Relaxed structures from a DFT study of the Hf adatom on Al-terminated D022 Al3Hf(001)

They can include metastable forms and reference structures, such as a clean host or a free molecule. Learned potentials proposed many of the starting structures, and made any amorphous part.

A slab (Al64Hf17), relaxed in r2SCAN with the first 32 atoms held:
81
Lattice="7.844 -7.844 0 7.844 7.844 0 0 0 24" pbc="T T F"
Al 7.844 -5.883 6.5
Al 5.883 -3.922 6.5
Al 9.805 -3.922 6.5
Al 3.922 -1.961 6.5
Al 7.844 -1.961 6.5
Al 11.766 -1.961 6.5
Al 1.961 0 6.5
Al 5.883 0 6.5
Al 9.805 0 6.5
Al 13.727 0 6.5
Al 3.922 1.961 6.5
Al 7.844 1.961 6.5
Al 11.766 1.961 6.5
Al 5.883 3.922 6.5
Al 9.805 3.922 6.5
Al 7.844 5.883 6.5
Hf 5.883 -5.883 8.714
Al 3.922 -3.922 8.714
Al 7.844 -3.922 8.714
Hf 1.961 -1.961 8.714
Hf 5.883 -1.961 8.714
Hf 9.805 -1.961 8.714
Al 0 0 8.714
Al 3.922 0 8.714
Al 7.844 0 8.714
Al 11.766 0 8.714
Hf 1.961 1.961 8.714
Hf 5.883 1.961 8.714
Hf 9.805 1.961 8.714
Al 3.922 3.922 8.714
Al 7.844 3.922 8.714
Hf 5.883 5.883 8.714
Al 7.846 -5.883 10.799
Al 5.886 -3.92 10.778
Al 9.8 -3.938 10.802
Al 7.85 -1.959 10.775
Al 11.759 -1.973 10.771
Al 3.915 -1.949 10.771
Al 1.956 0.016 10.802
Al 5.884 0.014 10.775
Al 9.808 0.006 10.785
Al 13.73 -0.002 10.778
Al 3.917 1.961 10.807
Al 7.851 1.961 10.79
Al 11.768 1.961 10.783
Al 5.884 3.908 10.775
Al 9.808 3.916 10.785
Al 7.85 5.881 10.775
Hf 9.8 -1.977 12.833
Hf 1.956 -1.945 12.833
Hf 5.877 -1.942 12.781
Hf 13.71 1.961 12.82
Hf 5.877 5.864 12.781
Al 3.921 -3.893 12.908
Al 3.93 0.004 12.94
Al 7.86 -0.001 12.902
Al 11.765 -0.029 12.908
Hf 1.964 1.961 12.895
Hf 5.902 1.961 12.872
Hf 9.842 1.961 12.877
Al 3.93 3.918 12.94
Al 7.86 3.924 12.902
Al 7.818 -3.943 13.004
Al 15.662 0.022 13.004
Al 7.834 -1.999 14.947
Al 7.833 5.921 14.947
Al 9.789 -3.922 15.007
Al 5.804 -3.8 14.978
Al 11.75 -2.019 14.98
Al 3.906 -1.903 14.98
Al 5.942 -0.073 14.99
Al 13.647 -0.122 14.978
Al 1.945 0 15.007
Al 9.839 -0.016 14.996
Al 7.87 1.961 15.011
Al 11.872 1.961 15.037
Al 9.839 3.938 14.996
Al 5.942 3.996 14.99
Al 4.11 1.961 15.076
Hf 7.623 -5.883 15.338
Al 2.223 1.961 16.746

A slab (Al64Hf17), relaxed in r2SCAN with the first 32 atoms held:
81
Lattice="7.844 -7.844 0 7.844 7.844 0 0 0 24" pbc="T T F"
Al 7.844 -5.883 6.5
Al 5.883 -3.922 6.5
Al 9.805 -3.922 6.5
Al 3.922 -1.961 6.5
Al 7.844 -1.961 6.5
Al 11.766 -1.961 6.5
Al 1.961 0 6.5
Al 5.883 0 6.5
Al 9.805 0 6.5
Al 13.727 0 6.5
Al 3.922 1.961 6.5
Al 7.844 1.961 6.5
Al 11.766 1.961 6.5
Al 5.883 3.922 6.5
Al 9.805 3.922 6.5
Al 7.844 5.883 6.5
Hf 5.883 -5.883 8.714
Al 3.922 -3.922 8.714
Al 7.844 -3.922 8.714
Hf 1.961 -1.961 8.714
Hf 5.883 -1.961 8.714
Hf 9.805 -1.961 8.714
Al 0 0 8.714
Al 3.922 0 8.714
Al 7.844 0 8.714
Al 11.766 0 8.714
Hf 1.961 1.961 8.714
Hf 5.883 1.961 8.714
Hf 9.805 1.961 8.714
Al 3.922 3.922 8.714
Al 7.844 3.922 8.714
Hf 5.883 5.883 8.714
Al 7.85 -5.883 10.796
Al 5.885 -3.927 10.781
Al 9.805 -3.928 10.796
Al 3.917 -1.959 10.781
Al 7.849 -1.963 10.781
Al 11.761 -1.963 10.781
Al 1.961 0.006 10.796
Al 5.881 0.005 10.781
Al 9.805 0.001 10.785
Al 13.729 0.005 10.781
Al 3.916 1.961 10.796
Al 7.845 1.961 10.785
Al 11.765 1.961 10.785
Al 5.881 3.917 10.781
Al 9.805 3.921 10.785
Al 7.849 5.885 10.781
Hf 5.883 -1.961 12.794
Hf 9.805 1.961 12.84
Hf 5.883 5.883 12.794
Hf 5.891 -5.883 12.854
Al 3.928 -3.916 12.914
Al 7.84 -3.918 12.943
Hf 1.961 -1.953 12.854
Hf 9.805 -1.969 12.854
Al 3.926 -0.004 12.943
Al 7.838 -0.006 12.914
Al 11.772 -0.006 12.914
Hf 1.961 1.961 12.864
Hf 5.875 1.961 12.854
Al 3.926 3.926 12.943
Al 7.838 3.928 12.914
Al 7.84 7.84 12.942
Al 5.88 -3.888 14.985
Al 3.956 -1.964 14.984
Al 7.81 -1.959 14.984
Al 11.801 -1.958 14.984
Al 5.885 -0.034 14.984
Al 9.805 -0.005 14.985
Al 13.725 -0.034 14.985
Al 7.839 1.961 14.986
Al 11.77 1.961 14.986
Al 9.804 3.927 14.985
Al 5.886 3.956 14.984
Al 7.81 5.881 14.984
Al 7.781 -5.883 15.067
Al 9.805 -3.858 15.068
Al 1.962 -0.063 15.068
Al 3.985 1.961 15.068
Hf 1.96 1.961 16.855

A slab (Al64Hf17), relaxed in r2SCAN with the first 32 atoms held:
81
Lattice="7.844 -7.844 0 7.844 7.844 0 0 0 24" pbc="T T F"
Al 7.844 -5.883 6.5
Al 5.883 -3.922 6.5
Al 9.805 -3.922 6.5
Al 3.922 -1.961 6.5
Al 7.844 -1.961 6.5
Al 11.766 -1.961 6.5
Al 1.961 0 6.5
Al 5.883 0 6.5
Al 9.805 0 6.5
Al 13.727 0 6.5
Al 3.922 1.961 6.5
Al 7.844 1.961 6.5
Al 11.766 1.961 6.5
Al 5.883 3.922 6.5
Al 9.805 3.922 6.5
Al 7.844 5.883 6.5
Hf 5.883 -5.883 8.714
Al 3.922 -3.922 8.714
Al 7.844 -3.922 8.714
Hf 1.961 -1.961 8.714
Hf 5.883 -1.961 8.714
Hf 9.805 -1.961 8.714
Al 0 0 8.714
Al 3.922 0 8.714
Al 7.844 0 8.714
Al 11.766 0 8.714
Hf 1.961 1.961 8.714
Hf 5.883 1.961 8.714
Hf 9.805 1.961 8.714
Al 3.922 3.922 8.714
Al 7.844 3.922 8.714
Hf 5.883 5.883 8.714
Al 7.844 -5.891 10.795
Al 5.888 -3.92 10.785
Al 9.8 -3.92 10.785
Al 3.91 -1.964 10.78
Al 7.844 -1.953 10.78
Al 11.778 -1.964 10.78
Al 1.946 0.003 10.799
Al 5.873 0 10.778
Al 9.815 0 10.778
Al 13.742 0.004 10.799
Al 3.91 1.966 10.786
Al 7.844 1.951 10.78
Al 11.778 1.966 10.786
Al 5.892 3.917 10.783
Al 9.796 3.917 10.782
Al 7.844 5.889 10.793
Hf 5.88 -5.875 12.845
Hf 9.808 -5.874 12.846
Hf 5.867 -1.948 12.819
Hf 9.821 -1.948 12.818
Hf 5.878 1.942 12.832
Hf 9.81 1.941 12.831
Hf 5.904 5.881 12.843
Hf 9.784 5.881 12.843
Al 7.844 -3.926 12.925
Al 3.903 -0.005 12.905
Al 7.844 -0.013 12.91
Al 11.785 -0.005 12.905
Al 3.935 3.933 12.897
Al 7.844 3.903 12.927
Al 11.753 3.932 12.897
Al 7.844 -7.815 13.158
Al 5.721 -3.836 15.029
Al 9.967 -3.836 15.029
Al 7.844 -2.127 15.015
Al 3.878 -1.892 14.953
Al 11.81 -1.891 14.953
Al 5.928 -0.03 14.99
Al 9.761 -0.03 14.99
Al 3.905 1.909 14.988
Al 11.782 1.909 14.988
Al 7.844 1.998 14.992
Al 5.812 3.888 14.973
Al 9.876 3.888 14.973
Al 1.919 0.011 15.052
Al 13.769 0.012 15.051
Al 7.844 5.746 15.144
Hf 7.844 -5.647 15.328
Al 7.844 7.7 16.852
